Relaxed structures from a DFT study of Zn on Ga's site at the As core of the 30° Shockley partial in GaAs (F-43m)

They can include metastable forms and reference structures, such as a clean host or a free molecule. Learned potentials proposed many of the starting structures, and made any amorphous part.

The defect in the dipole's cell (As288Ga287Zn, charge -2, net moment 1 μB), relaxed in r2SCAN:
576
Lattice="21.4436 -19.6645 0.9696 20.3312 19.6645 -0.8532 0 0 16.0337" pbc="T T T"
As 12.492 9.406 -0.366
Ga 28.726 10.23 -0.282
As 17.189 6.124 -0.192
As 24.15 6.123 -0.153
Ga 19.506 6.935 -0.155
Ga 26.456 6.94 -0.204
As 19.486 9.391 -0.165
As 26.428 9.389 -0.206
Ga 14.826 10.213 -0.238
Ga 21.802 10.206 -0.156
As 14.853 12.675 -0.207
Ga 24.213 3.671 -0.101
As 21.805 12.66 -0.118
Ga 17.185 13.486 -0.131
Ga 24.117 13.479 -0.143
As 24.138 15.931 -0.065
Ga 15.178 0.382 0.047
As 17.247 15.942 -0.043
Ga 19.578 16.776 -0.013
As 12.944 -0.475 0.082
Ga 26.858 -2.857 0.233
Ga 12.999 -2.9 0.29
As 31.642 -3.582 0.393
Ga 10.736 -6.293 0.472
Ga 31.623 -6.065 0.492
As 10.765 -3.891 0.479
As 8.397 -7.006 0.603
Ga 6.106 -2.901 0.734
Ga 33.999 -2.805 0.861
As 6.123 -0.433 0.908
Ga 3.893 0.439 0.99
As 41.204 -0.425 1.111
Ga 38.922 0.412 1.167
As 4.22 2.884 1.211
As 34.161 -0.363 1.281
Ga 6.594 3.674 1.275
As 6.639 6.139 1.373
Ga 34.489 3.749 1.508
As 34.528 6.189 1.54
Ga 8.985 6.93 1.547
Ga 11.328 10.254 1.611
As 11.422 2.792 1.654
As 32.188 2.997 1.676
As 13.685 6.121 1.709
Ga 29.908 7 1.674
As 29.894 9.436 1.699
As 9.579 -0.629 1.784
Ga 13.734 3.656 1.774
Ga 27.676 3.681 1.849
As 27.621 6.136 1.792
Ga 16.009 6.938 1.796
As 15.998 9.398 1.78
As 22.962 9.389 1.844
Ga 18.322 10.21 1.836
Ga 25.272 10.205 1.808
As 25.267 12.654 1.842
As 18.429 2.853 1.896
As 25.379 2.857 1.907
Ga 20.737 3.668 1.912
As 20.678 6.122 1.857
Ga 22.989 6.937 1.851
As 18.339 12.667 1.875
Ga 20.659 13.486 1.897
As 23.219 -0.42 2.044
As 30.041 -0.406 1.953
Ga 11.789 0.365 2.023
Ga 25.517 0.404 2.006
As 20.707 15.941 1.982
Ga 23.024 16.774 1.966
As 16.305 -0.422 2.088
Ga 18.587 0.403 2.055
As 18.726 -16.789 2.212
Ga 21.041 -15.958 2.18
As 21.044 -3.686 2.186
Ga 16.412 -2.873 2.209
Ga 23.354 -2.871 2.188
As 21.107 -13.503 2.254
Ga 16.5 -12.669 2.313
Ga 23.43 -12.686 2.264
As 16.504 -10.221 2.335
As 23.451 -10.228 2.29
Ga 18.813 -9.406 2.29
Ga 25.777 -9.415 2.334
As 18.791 -6.955 2.271
As 25.768 -6.957 2.305
Ga 14.166 -6.165 2.347
Ga 21.102 -6.139 2.255
As 14.129 -3.723 2.296
As 28.051 -3.677 2.282
Ga 30.371 -2.819 2.319
Ga 28.093 -6.133 2.375
Ga 9.569 -3.012 2.414
Ga 32.168 0.657 2.377
As 30.448 -10.254 2.479
Ga 11.883 -9.445 2.464
As 11.873 -7.012 2.488
As 32.792 -6.932 2.532
Ga 7.242 -6.195 2.625
As 7.257 -3.757 2.684
Ga 35.134 -6.149 2.756
As 35.189 -3.691 2.844
Ga 7.501 0.393 2.786
Ga 37.545 -2.89 2.941
As 2.807 -0.425 2.988
Ga 0.534 0.42 3.044
As 37.784 -0.436 3.155
Ga 35.504 0.367 3.25
As 7.802 2.819 3.271
As 35.615 2.856 3.463
Ga 10.186 3.579 3.59
As 10.164 6.071 3.58
Ga 33.38 6.995 3.565
As 12.494 9.405 3.642
Ga 31.082 3.851 3.691
As 31.05 6.264 3.683
Ga 12.492 6.926 3.688
Ga 28.739 10.232 3.724
As 14.929 2.848 3.827
As 28.839 2.864 3.842
As 17.189 6.124 3.818
Ga 26.463 6.952 3.801
As 19.49 9.393 3.843
As 26.434 9.402 3.801
Ga 14.825 10.218 3.772
As 14.846 12.683 3.804
As 21.913 2.853 3.928
Ga 17.247 3.666 3.882
Ga 24.214 3.672 3.906
As 24.158 6.126 3.853
Ga 19.508 6.937 3.854
Ga 21.807 10.211 3.852
As 21.819 12.667 3.888
Ga 17.179 13.488 3.883
Ga 24.134 13.491 3.864
As 24.183 15.946 3.936
Ga 22.058 0.401 4.039
Ga 28.911 0.383 3.978
As 17.235 15.944 3.978
Ga 19.565 16.775 4.003
As 12.79 -0.443 4.126
As 19.768 -0.418 4.06
As 26.627 -0.42 4.054
Ga 15.088 0.398 4.054
As 22.182 -16.783 4.178
Ga 17.577 -15.964 4.235
Ga 24.517 -15.957 4.192
As 17.579 -3.692 4.214
As 24.531 -3.692 4.217
Ga 19.877 -2.87 4.181
As 17.641 -13.506 4.301
As 24.586 -13.499 4.272
Ga 19.952 -12.685 4.267
Ga 26.924 -12.692 4.337
As 19.968 -10.228 4.292
Ga 22.284 -9.412 4.29
As 15.331 -6.968 4.342
As 22.267 -6.957 4.269
Ga 17.632 -6.141 4.278
Ga 24.587 -6.145 4.293
Ga 12.951 -2.891 4.281
Ga 26.847 -2.864 4.25
As 13.05 -10.237 4.444
As 26.953 -10.227 4.352
Ga 15.352 -9.411 4.353
As 29.298 -6.932 4.406
As 31.658 -3.581 4.398
Ga 29.287 -9.408 4.458
Ga 10.691 -6.153 4.479
Ga 31.628 -6.066 4.498
As 10.657 -3.696 4.484
As 8.393 -6.989 4.613
Ga 6.173 -2.895 4.736
As 6.38 -0.433 4.84
Ga 34.038 -2.844 4.855
Ga 4.074 0.412 4.944
Ga 32.252 0.652 4.861
As 41.15 -0.425 5.144
Ga 38.865 0.414 5.211
As 4.251 2.871 5.208
As 34.374 -0.43 5.279
Ga 6.613 3.66 5.277
As 6.651 6.129 5.369
Ga 34.509 3.755 5.487
As 34.535 6.194 5.547
As 32.226 2.977 5.64
Ga 8.995 6.919 5.553
Ga 11.328 10.253 5.62
As 11.398 2.797 5.683
As 13.681 6.116 5.723
Ga 29.903 7.013 5.713
As 29.891 9.448 5.72
Ga 13.724 3.648 5.799
Ga 27.668 3.688 5.828
As 27.617 6.143 5.8
Ga 16.008 6.936 5.806
As 15.999 9.396 5.786
Ga 18.325 10.209 5.844
Ga 25.272 10.206 5.818
As 30.24 -0.349 5.947
As 18.433 2.855 5.908
As 25.373 2.858 5.917
Ga 20.741 3.668 5.922
As 20.68 6.123 5.865
Ga 22.991 6.937 5.857
As 22.962 9.389 5.852
As 18.345 12.666 5.88
As 25.266 12.654 5.855
Ga 20.667 13.489 5.901
Ga 18.584 0.403 6.037
Ga 25.482 0.404 6.044
As 20.724 15.944 5.981
Ga 23.046 16.782 5.963
As 16.297 -0.42 6.057
As 23.195 -0.422 6.071
Ga 11.604 0.368 6.116
As 18.716 -16.787 6.225
Ga 21.035 -15.958 6.193
As 21.041 -3.688 6.201
Ga 16.402 -2.871 6.204
Ga 23.349 -2.873 6.201
As 21.104 -13.502 6.264
Ga 16.506 -12.666 6.321
Ga 23.427 -12.681 6.275
As 16.507 -10.22 6.349
As 23.453 -10.223 6.298
Ga 18.814 -9.404 6.302
Ga 25.781 -9.409 6.343
As 18.79 -6.954 6.286
As 25.777 -6.949 6.313
Ga 14.16 -6.151 6.344
Ga 21.1 -6.14 6.267
As 14.112 -3.704 6.284
As 28.074 -3.657 6.286
Ga 30.399 -2.782 6.317
Ga 28.104 -6.119 6.381
As 30.452 -10.263 6.485
Ga 11.878 -9.43 6.45
As 11.864 -6.993 6.451
As 32.789 -6.932 6.543
Ga 7.238 -6.191 6.643
Ga 9.541 -2.964 6.573
As 7.243 -3.757 6.724
Ga 35.129 -6.148 6.775
As 35.174 -3.688 6.879
As 2.878 -0.417 6.935
Ga 7.413 0.402 6.943
Ga 37.526 -2.879 6.961
As 9.585 -0.599 7.043
Ga 0.591 0.417 7.006
As 37.702 -0.419 7.208
Ga 35.409 0.445 7.337
As 7.771 2.837 7.3
As 35.599 2.902 7.483
Ga 10.165 3.577 7.626
As 10.159 6.07 7.595
Ga 33.372 6.999 7.57
Ga 31.083 3.733 7.676
As 31.07 6.184 7.68
Ga 12.487 6.927 7.7
As 12.494 9.406 7.65
Ga 28.726 10.242 7.736
As 14.937 2.844 7.841
As 28.811 2.888 7.839
As 17.191 6.129 7.827
Ga 26.456 6.944 7.813
As 26.429 9.394 7.812
Ga 14.828 10.213 7.78
As 14.856 12.676 7.81
Ga 28.997 0.443 7.912
As 21.91 2.852 7.94
Ga 17.245 3.672 7.891
Ga 24.213 3.672 7.916
As 24.151 6.125 7.864
Ga 19.51 6.939 7.862
As 19.489 9.395 7.852
Ga 21.806 10.211 7.861
As 21.813 12.666 7.899
Ga 17.188 13.487 7.886
Ga 24.126 13.49 7.874
As 26.699 -0.408 8.031
As 17.253 15.943 7.973
As 24.162 15.943 7.951
Ga 19.586 16.777 8.003
As 12.9 -0.434 8.099
As 19.728 -0.417 8.073
Ga 15.161 0.392 8.06
Ga 22.024 0.398 8.056
As 22.197 -16.785 8.177
Ga 24.532 -15.962 8.191
As 17.559 -3.685 8.222
As 24.541 -3.685 8.223
Ga 19.86 -2.868 8.189
Ga 17.58 -15.959 8.25
As 17.641 -13.502 8.312
As 24.593 -13.504 8.272
Ga 19.953 -12.683 8.277
Ga 26.932 -12.702 8.338
As 19.972 -10.227 8.301
Ga 22.288 -9.41 8.3
As 15.313 -6.959 8.348
As 22.274 -6.955 8.277
Ga 17.617 -6.136 8.286
Ga 24.593 -6.14 8.3
Ga 12.957 -2.887 8.293
Ga 26.859 -2.856 8.251
As 26.955 -10.234 8.357
Ga 15.339 -9.407 8.359
As 29.294 -6.934 8.413
As 31.642 -3.583 8.409
As 13.03 -10.218 8.451
Ga 29.287 -9.41 8.461
Ga 10.731 -6.246 8.497
Ga 31.623 -6.066 8.508
As 10.72 -3.842 8.505
As 8.398 -6.992 8.623
Ga 6.134 -2.869 8.757
Ga 33.999 -2.806 8.878
As 6.221 -0.405 8.931
Ga 3.965 0.423 8.992
As 41.22 -0.424 9.123
Ga 38.934 0.411 9.181
As 4.232 2.877 9.226
As 34.16 -0.364 9.298
Ga 6.6 3.669 9.3
As 6.644 6.136 9.387
Ga 34.489 3.75 9.524
As 34.528 6.19 9.554
Ga 8.989 6.931 9.562
Ga 11.329 10.255 9.628
As 11.411 2.787 9.698
As 32.189 2.998 9.692
As 13.683 6.121 9.73
Ga 29.908 7.004 9.691
As 29.893 9.442 9.715
Ga 13.721 3.654 9.806
As 27.622 6.138 9.808
Ga 16.007 6.938 9.816
As 15.999 9.399 9.798
Ga 25.271 10.208 9.825
As 9.524 -0.604 9.95
As 18.426 2.854 9.919
As 25.38 2.857 9.925
Ga 20.735 3.668 9.931
Ga 27.676 3.683 9.866
As 20.677 6.122 9.875
Ga 22.988 6.937 9.869
As 22.962 9.39 9.861
Ga 18.323 10.211 9.853
As 18.341 12.669 9.892
As 25.267 12.656 9.861
Ga 20.663 13.489 9.913
As 30.042 -0.406 9.969
Ga 25.516 0.404 10.023
As 20.716 15.944 9.998
Ga 23.036 16.779 9.981
As 16.275 -0.415 10.109
As 23.218 -0.42 10.06
Ga 11.728 0.349 10.102
Ga 18.564 0.403 10.07
As 18.731 -16.79 10.228
Ga 21.046 -15.961 10.196
As 21.042 -3.686 10.202
Ga 16.392 -2.866 10.223
Ga 23.352 -2.871 10.204
As 21.111 -13.504 10.27
Ga 16.5 -12.667 10.33
Ga 23.434 -12.688 10.28
As 23.453 -10.23 10.306
Ga 18.813 -9.404 10.307
Ga 25.779 -9.417 10.349
As 18.79 -6.953 10.287
As 25.769 -6.959 10.321
Ga 21.1 -6.138 10.271
As 14.103 -3.7 10.306
As 28.051 -3.677 10.298
Ga 30.372 -2.819 10.335
As 16.504 -10.219 10.351
Ga 14.153 -6.144 10.361
Ga 28.094 -6.134 10.391
Ga 32.168 0.657 10.393
As 30.45 -10.254 10.491
Ga 11.876 -9.423 10.484
As 11.859 -6.985 10.514
As 32.793 -6.931 10.548
Ga 9.555 -2.952 10.493
Ga 7.239 -6.186 10.646
As 7.256 -3.752 10.712
Ga 35.135 -6.149 10.772
As 35.19 -3.69 10.86
Ga 7.545 0.398 10.926
Ga 37.547 -2.89 10.956
As 2.842 -0.421 10.995
Ga 0.56 0.417 11.053
As 37.787 -0.436 11.167
Ga 35.506 0.367 11.263
As 7.797 2.842 11.306
As 35.616 2.856 11.478
Ga 10.182 3.596 11.638
As 10.16 6.084 11.594
Ga 33.38 6.996 11.578
Ga 31.082 3.851 11.707
As 31.05 6.265 11.698
Ga 12.488 6.931 11.708
As 12.495 9.409 11.659
Ga 28.739 10.233 11.741
As 17.185 6.122 11.836
Ga 26.462 6.952 11.818
As 26.434 9.401 11.818
Ga 14.825 10.221 11.789
As 14.847 12.685 11.821
As 14.916 2.842 11.852
As 21.912 2.852 11.945
As 28.84 2.864 11.858
Ga 17.231 3.663 11.902
Ga 24.213 3.671 11.923
As 24.157 6.125 11.87
Ga 19.504 6.935 11.871
As 19.488 9.392 11.86
Ga 21.805 10.21 11.869
As 21.816 12.666 11.906
Ga 17.18 13.489 11.899
Ga 24.131 13.49 11.881
Ga 28.912 0.383 11.994
As 17.235 15.945 11.993
As 24.177 15.946 11.959
Ga 19.566 16.776 12.015
As 19.76 -0.418 12.07
As 26.627 -0.42 12.07
Ga 15.038 0.383 12.082
Ga 22.052 0.4 12.053
As 22.188 -16.785 12.193
Ga 17.579 -15.964 12.249
Ga 24.522 -15.959 12.204
As 17.571 -3.689 12.225
As 24.531 -3.692 12.232
Ga 19.87 -2.869 12.194
As 12.746 -0.417 12.202
As 17.642 -13.506 12.316
As 24.59 -13.501 12.287
Ga 19.954 -12.685 12.281
As 19.968 -10.228 12.307
Ga 22.285 -9.412 12.305
As 22.268 -6.958 12.284
Ga 17.628 -6.137 12.291
Ga 24.587 -6.146 12.309
Ga 26.847 -2.865 12.266
Ga 12.941 -2.845 12.301
Ga 26.927 -12.693 12.351
As 26.954 -10.227 12.367
Ga 15.35 -9.405 12.366
As 15.326 -6.96 12.351
As 29.298 -6.932 12.421
As 31.658 -3.581 12.414
As 13.05 -10.236 12.454
Ga 29.288 -9.408 12.471
Ga 10.684 -6.127 12.522
Ga 31.629 -6.065 12.514
As 8.393 -6.989 12.631
As 10.649 -3.669 12.553
Ga 6.167 -2.9 12.76
Ga 34.039 -2.844 12.871
As 6.35 -0.438 12.913
Ga 32.253 0.652 12.877
Ga 4.057 0.415 12.99
As 41.154 -0.423 13.149
Ga 38.868 0.414 13.221
As 4.244 2.875 13.229
As 34.375 -0.43 13.293
Ga 6.603 3.672 13.297
As 6.648 6.138 13.392
Ga 34.51 3.754 13.501
As 34.536 6.192 13.56
Ga 8.993 6.928 13.568
Ga 11.328 10.256 13.636
As 11.362 2.762 13.688
As 32.227 2.977 13.655
As 13.675 6.11 13.739
Ga 29.903 7.009 13.729
As 29.892 9.443 13.736
Ga 13.67 3.636 13.805
Ga 27.667 3.686 13.844
As 27.616 6.14 13.816
Ga 15.999 6.932 13.823
As 15.996 9.394 13.803
Ga 25.268 10.2 13.834
As 18.431 2.852 13.923
As 25.373 2.856 13.933
Ga 20.737 3.666 13.938
As 20.677 6.12 13.881
Ga 22.988 6.934 13.874
As 22.959 9.386 13.869
Ga 18.321 10.207 13.861
As 25.259 12.646 13.873
As 18.342 12.664 13.897
Ga 20.662 13.486 13.918
As 30.241 -0.349 13.963
As 20.714 15.942 13.999
Ga 23.031 16.78 13.98
As 16.299 -0.422 14.068
As 23.194 -0.423 14.083
Ga 18.582 0.4 14.052
Ga 25.481 0.403 14.059
As 18.716 -16.787 14.24
Ga 21.035 -15.958 14.207
As 21.039 -3.688 14.214
Ga 16.402 -2.87 14.22
Ga 23.348 -2.874 14.215
Zn 11.609 0.375 14.241
As 21.105 -13.502 14.279
Ga 16.506 -12.666 14.334
Ga 23.428 -12.681 14.289
As 23.453 -10.223 14.314
Ga 18.814 -9.404 14.316
As 18.789 -6.954 14.298
As 25.777 -6.949 14.329
Ga 21.099 -6.14 14.282
As 14.114 -3.705 14.291
As 28.074 -3.657 14.302
Ga 30.4 -2.782 14.333
As 16.506 -10.218 14.361
Ga 25.781 -9.41 14.359
Ga 14.164 -6.149 14.358
Ga 28.105 -6.12 14.397
As 30.45 -10.256 14.502
Ga 11.882 -9.443 14.464
As 11.873 -7.01 14.463
As 32.789 -6.93 14.56
Ga 7.232 -6.208 14.658
As 7.229 -3.776 14.747
Ga 9.52 -2.967 14.665
Ga 35.129 -6.147 14.792
As 35.174 -3.687 14.896
Ga 37.526 -2.878 14.976
As 2.844 -0.418 14.961
Ga 0.565 0.419 15.026
Ga 7.348 0.393 15.017
As 37.702 -0.417 15.22
As 9.527 -0.59 15.295
As 7.755 2.834 15.317
Ga 35.409 0.445 15.352
As 35.598 2.903 15.499
Ga 10.16 3.59 15.602
As 10.15 6.08 15.615
Ga 33.375 6.991 15.585
Ga 31.084 3.731 15.693
As 31.07 6.181 15.696
Ga 12.483 6.927 15.711
As 14.929 2.833 15.841
Ga 28.997 0.442 15.928
As 28.811 2.886 15.856
Ga 17.235 3.666 15.902
As 26.698 -0.409 16.047
As 21.911 2.85 15.955
As 19.734 -0.418 16.086
Ga 22.028 0.397 16.071
As 22.189 -16.784 16.196
Ga 24.523 -15.958 16.206
As 17.565 -3.689 16.235
As 24.54 -3.685 16.239
Ga 19.864 -2.869 16.205
Ga 17.579 -15.958 16.265
As 17.64 -13.501 16.327
As 24.589 -13.5 16.29
Ga 19.953 -12.683 16.293
As 19.971 -10.227 16.317
Ga 22.288 -9.41 16.315
As 22.273 -6.954 16.293
Ga 17.622 -6.139 16.302
Ga 24.592 -6.14 16.316
Ga 26.928 -12.697 16.356
As 26.953 -10.23 16.376
Ga 15.342 -9.411 16.374
As 15.319 -6.964 16.361
As 29.294 -6.933 16.432
As 13.035 -10.23 16.464
Ga 29.286 -9.408 16.48
